Relaxed structures from a DFT study of an O vacancy near the interface of monoclinic HfO2(001) on amorphous SiO2

They can include metastable forms and reference structures, such as a clean host or a free molecule. Learned potentials proposed many of the starting structures, and made any amorphous part.

A periodic cell (Hf100O355Si78), relaxed in HSE06:
533
Lattice="11.5873 11.5557 0 -11.3424 11.5557 0 0 0 26.6217" pbc="T T T"
O -0.968 1.835 0.114
O 0.532 4.082 0.057
O 2.881 8.645 0.096
O -3.52 8.844 0.109
O 7.941 8.841 0.113
O -8.01 11.325 0.095
O 3.453 11.327 0.097
O -0.841 13.389 0.106
O 0.653 15.64 0.052
O 2.994 20.203 0.074
O 1.183 6.735 0.218
O 1.3 18.296 0.204
O -5.189 15.709 0.311
O 6.275 15.713 0.313
O -1.823 5.293 0.537
O 0.592 9.307 0.512
O -8.562 13.854 0.518
O 2.905 13.857 0.514
O -1.706 16.855 0.529
O 0.709 20.866 0.501
O -3.883 11.823 0.614
O 7.577 11.817 0.629
O -6.012 7.03 0.749
Hf -5.772 11.412 0.67
Hf 5.687 11.409 0.686
O 5.457 7.019 0.768
Hf 3.667 18.345 0.935
Hf 3.548 6.785 0.954
Hf -1.464 9.017 0.975
Hf -1.343 20.575 0.976
Hf 0.784 2.233 1.228
Hf 0.908 13.793 1.222
Hf -3.711 4.492 1.25
Hf -3.589 16.048 1.25
Hf 9.245 12.349 1.414
Hf -2.217 12.35 1.405
Hf -6.619 14.751 1.391
Hf 4.845 14.755 1.395
Hf -9.063 10.098 1.547
Hf 0.13 5.587 1.59
Hf 2.406 10.103 1.554
Hf 0.251 17.148 1.583
Hf -4.646 8 1.675
Hf 6.823 7.997 1.684
O 3.613 4.904 1.762
O -10.15 11.871 1.784
O 1.317 11.875 1.78
O -3.031 14.247 1.815
O 8.432 14.245 1.819
O 3.736 16.468 1.758
O -5.614 9.74 1.885
O 5.855 9.736 1.895
O -0.835 7.355 2.009
O -0.711 18.915 2.011
O -1.339 10.695 2.399
O 10.127 10.694 2.407
O -5.875 13.006 2.358
O 5.591 13.011 2.369
O 0.908 3.778 2.547
O -3.724 6.173 2.462
O 1.029 15.337 2.541
O -3.598 17.726 2.468
O -8.185 8.36 2.557
O 3.285 8.361 2.572
O -0.642 1.747 2.748
O -2.849 8.671 2.72
O 8.618 8.671 2.729
O -0.52 13.306 2.739
O 1.677 6.274 2.826
O -7.619 10.963 2.789
O 3.856 10.967 2.785
O -5.04 15.579 2.828
O 6.425 15.58 2.829
O 1.791 17.83 2.825
O -1.136 5.12 3.236
O -7.796 14.413 3.233
O 3.663 14.415 3.228
O -1.016 16.676 3.23
O 1.247 9.742 3.271
O -3.201 12.116 3.28
O 8.268 12.117 3.293
O 1.366 21.293 3.272
O -5.582 7.585 3.486
O 5.891 7.588 3.498
Hf 2.621 4.622 3.698
Hf -1.972 6.971 3.712
Hf -6.635 9.352 3.743
Hf 4.837 9.354 3.749
Hf -11.127 11.557 3.661
Hf 0.336 11.561 3.653
Hf -4.197 13.85 3.686
Hf 7.267 13.851 3.691
Hf 2.74 16.18 3.695
Hf -1.847 18.527 3.716
Hf -7.375 12.61 4.03
Hf 4.093 12.614 4.032
Hf 1.767 7.936 4.132
Hf -2.8 10.304 4.097
Hf 8.669 10.304 4.109
Hf 1.885 19.489 4.132
Hf -0.606 3.355 4.162
Hf -5.152 5.695 4.175
Hf -0.485 14.913 4.156
Hf -5.025 17.25 4.179
O 2.058 12.348 4.411
O -9.408 12.352 4.413
O -2.61 3.042 4.511
O 4.322 5.4 4.478
O -4.813 10.03 4.457
O 6.657 10.035 4.465
O -2.488 14.597 4.51
O 4.441 16.95 4.48
O -0.24 7.564 4.568
O -0.119 19.114 4.579
O -0.923 10.559 5.045
O -5.482 12.878 5.031
O 5.984 12.876 5.038
O 1.306 3.642 5.104
O -3.252 5.935 5.117
O 10.549 10.556 5.062
O 1.426 15.197 5.1
O -3.124 17.492 5.122
O -7.828 8.255 5.154
O 3.642 8.256 5.161
O -0.19 13.025 5.336
O -0.311 1.47 5.352
O 2.067 6.082 5.414
O -2.513 8.389 5.375
O -7.088 10.722 5.351
O 4.379 10.726 5.351
O -4.736 15.341 5.385
O 6.726 15.338 5.386
O 2.187 17.634 5.415
O -2.386 19.945 5.386
O 1.362 8.975 5.92
O -3.186 11.303 5.921
O 8.284 11.299 5.936
O -7.747 13.596 5.907
O 3.717 13.604 5.902
O 1.484 20.521 5.928
O -0.968 4.386 5.96
O -5.512 6.6 6.048
O -0.845 15.944 5.957
O 5.96 6.599 6.054
Hf 1.595 1.738 6.291
Hf -2.984 4.056 6.346
Hf -0.613 8.624 6.343
Hf -5.182 10.958 6.29
Hf 6.284 10.965 6.298
Hf 1.716 13.296 6.282
Hf -2.86 15.616 6.346
Hf 3.93 6.368 6.373
Hf 4.048 17.916 6.375
Hf -0.489 20.177 6.357
Hf -8.364 9.658 6.746
Hf 3.105 9.66 6.747
Hf -1.439 11.975 6.71
Hf 10.029 11.973 6.728
Hf -6.024 14.315 6.711
Hf 5.44 14.31 6.718
Hf 0.773 5.07 6.786
Hf -3.77 7.353 6.792
Hf 0.893 16.624 6.79
Hf -3.64 18.909 6.8
O -9.348 11.437 7.037
O 2.134 11.448 7.042
O 4.361 4.538 7.129
O -4.752 9.128 7.108
O 6.72 9.13 7.11
O -2.371 13.794 7.133
O 9.091 13.788 7.134
O 4.485 16.091 7.138
O -0.154 6.86 7.237
O -0.022 18.416 7.253
O -0.591 10.281 7.643
O 1.647 3.358 7.709
O -5.136 12.605 7.652
O 6.33 12.607 7.659
O 1.77 14.911 7.71
O -0.457 21.83 7.673
O -2.9 5.659 7.765
O -7.471 7.96 7.764
O 4.001 7.964 7.769
O -2.771 17.213 7.774
O -6.681 10.518 7.931
O 4.785 10.52 7.932
O 0.223 12.844 7.947
O 0.103 1.286 7.974
O 2.448 5.923 8.035
O -2.117 8.195 8.04
O -4.319 15.182 7.99
O 7.144 15.18 7.989
O 2.567 17.472 8.039
O -1.983 19.749 8.057
O 2.003 9.302 8.507
O -2.523 11.635 8.518
O 8.957 11.635 8.539
O -7.048 14.001 8.535
O 4.402 13.988 8.536
O 2.137 20.865 8.525
O -0.312 4.712 8.613
O -0.189 16.262 8.62
O -4.805 7.039 8.68
O 6.671 7.042 8.684
Hf -5.813 8.804 8.946
Hf 5.672 8.813 8.943
Hf -10.379 11.11 8.893
Hf 1.08 11.112 8.874
Hf -3.428 13.43 8.898
Hf 8.032 13.425 8.903
Hf 3.329 4.22 8.963
Hf 3.442 15.763 8.969
Hf -1.239 6.514 9.068
Hf -1.105 18.067 9.086
Hf -6.621 12.155 9.259
Hf 4.821 12.152 9.285
Hf 0.152 2.904 9.373
Hf -4.365 5.207 9.428
Hf -2.106 9.832 9.366
Hf 9.389 9.832 9.395
Hf 0.279 14.446 9.371
Hf -4.234 16.767 9.433
Hf 2.487 7.558 9.454
Hf 2.601 19.102 9.464
O -8.633 11.865 9.615
O -4.097 9.542 9.741
O 7.399 9.535 9.744
O 2.823 11.809 9.663
O -6.244 16.469 9.843
O -1.829 2.45 9.861
O 0.521 7.102 9.926
O -1.707 13.984 9.87
O 5.217 16.452 9.85
O 0.645 18.646 9.958
O -0.224 10.132 10.2
O 2.019 3.202 10.292
O -4.752 12.403 10.25
O 6.709 12.395 10.25
O 2.14 14.732 10.3
O -0.071 21.695 10.254
O -2.506 5.377 10.383
O -7.053 7.742 10.391
O 4.425 7.748 10.387
O -2.373 16.928 10.398
O -6.36 10.235 10.528
O 5.14 10.23 10.515
O 0.581 12.542 10.547
O 7.456 14.845 10.527
O -4.001 14.856 10.527
O 0.477 1.013 10.606
O 2.837 5.611 10.63
O 2.953 17.154 10.627
O -1.784 7.914 10.742
O -1.639 19.469 10.768
O -7.011 13.183 11.04
O 2.106 8.828 11.111
O 4.434 13.169 11.062
O 2.214 20.362 11.124
O -0.22 3.885 11.245
O -2.514 10.934 11.151
O 8.979 10.934 11.175
O -0.094 15.415 11.249
O -4.747 6.121 11.512
Hf -8.972 12.809 11.466
Hf 2.437 12.759 11.525
O -4.62 17.679 11.515
Hf -2.258 3.629 11.581
Hf 4.716 5.935 11.614
Hf -4.433 10.457 11.616
Hf 7.065 10.45 11.616
Hf -2.125 15.174 11.585
Hf 4.834 17.477 11.613
Hf 0.109 8.242 11.715
Hf -0.72 11.524 11.832
Hf -5.21 13.766 11.788
Hf 6.243 13.75 11.787
Hf 0.241 19.791 11.767
Hf -7.656 9.478 11.921
Hf 3.853 9.463 11.898
Hf 10.772 11.537 11.878
Hf 1.538 4.607 12.021
Hf 1.673 16.138 12.025
O -8.58 11.141 12.288
O 3.016 11.133 12.342
Hf -3.066 7.039 12.395
O 7.513 8.75 12.397
O -3.983 8.761 12.395
O -6.335 15.445 12.449
Hf -2.93 18.583 12.412
O 5.134 15.405 12.468
O 1.463 6.857 12.569
O 1.594 18.393 12.601
O -0.456 9.829 12.709
O 2.535 2.9 12.83
O -1.723 13.184 12.8
O 9.73 13.238 12.755
O 2.661 14.438 12.838
O -0.371 21.367 12.8
O -4.163 12.214 12.874
O 7.321 12.232 12.872
O -7.464 7.69 12.991
O 4.003 7.693 12.99
O -3.733 14.612 13.042
O 7.71 14.641 13.044
O -2.129 4.949 13.08
O -6.105 10.548 13.103
O 5.448 10.509 13.087
O -1.993 16.478 13.09
O -0.984 7.067 13.182
O 0.805 12.197 13.151
O 3.432 16.905 13.243
O -0.845 18.592 13.207
O 3.284 5.372 13.272
O 0.45 0.499 13.396
Si -7.354 14.727 13.52
Si 4.115 14.676 13.531
O 0.46 4.774 13.648
Si 2.716 6.868 13.587
O -6.533 13.229 13.555
Si -3.113 13.236 13.642
O 4.897 13.161 13.592
Si 8.357 13.278 13.627
Si 2.864 18.387 13.598
O 0.594 16.292 13.651
Si -0.891 5.574 13.939
Si -0.753 17.093 13.951
Si 5.149 11.616 14.232
Si -6.39 11.687 14.222
O 1.75 21.15 14.24
O 1.599 9.813 14.265
O -3.391 6.928 14.372
O -3.247 18.457 14.387
Si 0.82 11.271 14.466
Si 0.704 22.469 14.538
O -7.747 11.371 14.979
O -7.444 15.091 15.045
O 4.019 15.074 15.049
O 2.301 7.395 15.059
O -0.685 11.006 15.06
O 3.92 11.069 15.082
O 2.513 18.798 15.118
O 8.344 13.217 15.249
O -3.186 13.18 15.26
O -5.299 11.788 15.397
O 6.266 11.808 15.369
O -1.071 5.359 15.537
Si 1.612 8.788 15.532
O -0.934 16.859 15.546
O -2.162 20.564 15.512
O -2.505 9.101 15.57
Si 1.883 20.221 15.584
O 1.625 11.946 15.721
Si -3.236 7.652 15.785
Si -3.012 19.196 15.786
O -10.118 11.611 15.861
Si -0.777 21.288 15.938
O 0.067 8.633 15.954
Si -1.112 9.76 16.015
Si -4.493 12.906 16.23
Si 7.027 12.941 16.213
O 0.387 20.127 16.173
Si -8.649 11.096 16.278
Si 2.893 11.115 16.308
O -4.693 7.838 16.433
O 6.891 7.935 16.435
O -5.355 14.275 16.434
O 6.144 14.299 16.398
Si -6.739 15.128 16.483
Si 4.743 15.125 16.477
O -8.721 9.492 16.578
O 2.458 9.582 16.672
O 4.797 5.14 16.785
O 4.911 16.694 16.787
O -2.422 6.882 16.986
O -2.267 18.381 17.003
Si -1.204 5.829 17.077
Si -1.061 17.315 17.091
O 10.29 10.435 17.373
O -1.22 10.306 17.512
O -8.03 11.865 17.545
O -7.826 14.511 17.489
O 3.685 14.49 17.504
O 0.172 6.533 17.554
O 4.632 7.698 17.588
O 3.512 11.853 17.587
O 0.326 17.981 17.573
O -6.87 7.664 17.709
O -4.154 12.3 17.685
O 7.334 12.348 17.68
Si -5.368 8.286 17.813
Si 6.121 8.339 17.772
Si 4.228 6.158 17.912
O -5.137 9.871 17.905
O 6.279 9.933 17.869
Si 4.354 17.659 17.965
O 2.647 6.019 18.106
O -1.446 4.678 18.234
O -1.314 16.162 18.245
O 2.784 17.485 18.196
Si -8.295 13.241 18.351
Si 3.217 13.235 18.384
O 1.484 1.766 18.701
Si -4.424 11.065 18.726
Si 7.055 11.089 18.689
O 1.647 13.29 18.726
Si 1.219 6.35 18.761
Si 1.347 17.856 18.805
Si 10.105 10.597 18.958
Si -1.384 10.579 19.079
O -4.771 7.664 19.199
O 6.658 7.729 19.19
O 4.985 5.697 19.258
O 8.508 10.659 19.273
O 5.158 17.16 19.271
O -2.979 10.699 19.378
O -0.565 11.915 19.441
O 10.868 11.936 19.416
O 1.324 7.694 19.631
O 1.456 19.228 19.632
Si -0.741 4.376 19.697
O 0.683 5.151 19.702
O -7.368 13.255 19.655
O 4.135 13.266 19.695
Si -0.625 15.895 19.721
Si 0.376 1.473 19.844
O 0.783 16.692 19.773
O -0.554 20.93 19.784
O -0.704 9.379 19.932
O -5.498 11.383 19.885
O 6.022 11.404 19.887
Si 0.534 13.008 19.872
O -0.467 2.828 20.018
Si -5.285 6.405 20.068
Si 6.148 6.467 20.058
O -0.317 14.355 20.054
O -4.045 5.435 20.348
O -3.957 17.04 20.325
O -9.635 10.101 20.431
Si 0.848 20.461 20.45
Si 0.739 8.9 20.501
O 1.845 10.093 20.458
Si -6.529 12.337 20.671
Si 4.981 12.331 20.692
O -1.556 16.4 20.945
O -1.634 4.877 20.955
O -10.163 12.534 21.182
O 1.341 12.522 21.211
O -5.979 6.813 21.485
O 5.465 6.849 21.488
O -7.668 11.538 21.538
O 3.839 11.515 21.543
O -5.538 13.291 21.5
O 5.971 13.266 21.544
Si -3.103 5.002 21.583
Si -9.27 11.217 21.561
Si 2.235 11.204 21.585
Si -3.024 16.574 21.557
O 5.379 15.747 22
O -6.132 15.774 21.981
O 0.617 20.057 22.01
O 0.561 8.464 22.055
O -3.616 15.157 22.138
O 7.903 15.137 22.172
Si -5.118 14.57 22.363
Si 6.397 14.552 22.393
Si 5.029 5.721 22.564
Si 5.171 17.251 22.569
O -3.153 6.177 22.72
O -3.048 17.746 22.698
O -9.752 10.587 22.997
O 1.755 10.577 23.022
O 3.539 5.847 23.11
O 3.673 17.37 23.095
Si 0.768 9.318 23.41
Si 0.85 20.881 23.382
O -5.462 5.841 23.865
O -5.301 14.037 23.89
O 6.2 14.036 23.925
O -5.345 17.401 23.852
O -0.573 21.372 23.946
Si -4.066 6.603 24.005
O -0.662 9.815 23.952
Si -3.95 18.165 23.993
O -4.338 8.166 24.258
O 7.119 8.171 24.26
O -1.201 12.251 24.333
O 10.254 12.256 24.341
O -0.216 2.977 24.424
O 1.702 4.692 24.363
O -0.103 14.537 24.419
O 1.828 16.234 24.356
O -3.166 10.401 24.489
O 8.278 10.414 24.501
Si 3.213 5.184 24.56
O 1.343 8.391 24.6
O -7.822 12.989 24.59
O 3.663 12.983 24.593
Si 3.34 16.725 24.551
O 1.438 19.955 24.574
O -0.765 5.486 24.767
Si -1.641 10.759 24.799
Si 9.805 10.765 24.804
O -0.636 17.05 24.762
Si -6.546 13.991 24.895
Si 4.936 13.987 24.907
O -7.214 15.448 24.925
O 4.259 15.44 24.928
Si 0.332 4.354 25.071
Si 0.454 15.912 25.065
Si -0.369 1.608 25.217
Si -0.242 13.165 25.209
O -3.325 6.025 25.33
Si -4.178 9.415 25.292
Si 7.276 9.416 25.301
O -3.199 17.583 25.31
O 3.45 6.219 25.716
O -5.507 10.204 25.708
O 5.946 10.199 25.724
O -10.213 12.625 25.687
O 1.259 12.632 25.675
O 3.568 17.771 25.7
Si -1.781 6.205 25.788
Si -1.66 17.765 25.779
O -1.321 7.711 26.016
Si -8.577 12.651 25.986
Si 2.894 12.653 25.983
O -1.202 19.27 26.015
Si 1.385 8.213 26.198
Si 1.496 19.773 26.175
O -1.485 10.758 26.417
O 9.971 10.761 26.422
O -6.138 13.389 26.364
O 5.331 13.387 26.38
